Relaxed point defects in Mg6Ni13Rh3Si7 (R3m)

Each is one defect in a periodic cell, named by the atoms that it adds and removes. Nearby atoms may have rearranged, and its site needn't be the most stable one. Unless it was free, the lattice is the bulk crystal's, which may come from another functional.

One Rh vacancy (Mg12Ni26Rh5Si14), relaxed in r2SCAN:
57
Lattice="8.0197 0 0 -12.0296 6.9453 0 -20.0493 11.5755 13.1572" pbc="T T T"
Si -1.982 3.484 0.001
Si -8.018 6.92 0.001
Ni -8.015 4.627 0.959
Rh 2.645 1.516 1.076
Rh -4 3.897 1.076
Mg 0.009 1.929 1.375
Mg -10.365 5.984 1.366
Mg -5.676 5.973 1.375
Ni -1.84 3.478 2.513
Ni -7.942 6.8 2.513
Ni -6.137 3.543 2.585
Ni -16.031 9.256 3.249
Si -8.035 4.639 3.265
Si -3.995 4.631 3.322
Ni -12.066 6.966 3.292
Si -14.06 8.118 3.283
Si -10.018 8.09 3.322
Ni -9.93 5.733 4.057
Ni -6.131 5.729 4.05
Ni -12.037 9.39 4.05
Mg -8.019 7.364 5.179
Mg -17.689 10.213 5.195
Mg -14.397 10.208 5.179
Ni -4.022 5.491 5.426
Ni -13.315 7.688 5.429
Ni -10.776 7.683 5.426
Ni -20.066 11.585 5.538
Si -10.075 5.817 6.542
Si -5.982 5.816 6.542
Si -12.037 9.218 6.542
Ni -12.033 6.947 7.536
Rh -18.641 10.762 7.641
Rh -13.461 10.759 7.636
Rh -20.058 13.223 7.636
Mg -14.383 8.304 7.956
Mg -9.69 8.309 7.965
Mg -16.051 11.183 7.965
Ni -12.041 9.105 9.168
Ni -22.196 12.815 9.15
Ni -17.916 12.821 9.168
Si -18.04 10.415 9.917
Si -14.04 10.411 9.914
Ni -20.053 11.578 9.85
Si -24.069 13.896 9.881
Si -20.046 13.899 9.914
Ni -16.045 9.263 10.018
Ni -16.029 11.713 10.669
Ni -25.969 14.993 10.679
Ni -22.168 14.97 10.669
Mg -21.69 12.523 11.78
Mg -18.411 12.514 11.798
Mg -24.053 16.632 11.798
Ni -29.345 16.943 12.037
Ni -20.079 14.679 12.077
Ni -26.762 16.995 12.077
Ni -23.967 13.837 12.168
Si -26.097 15.067 13.115
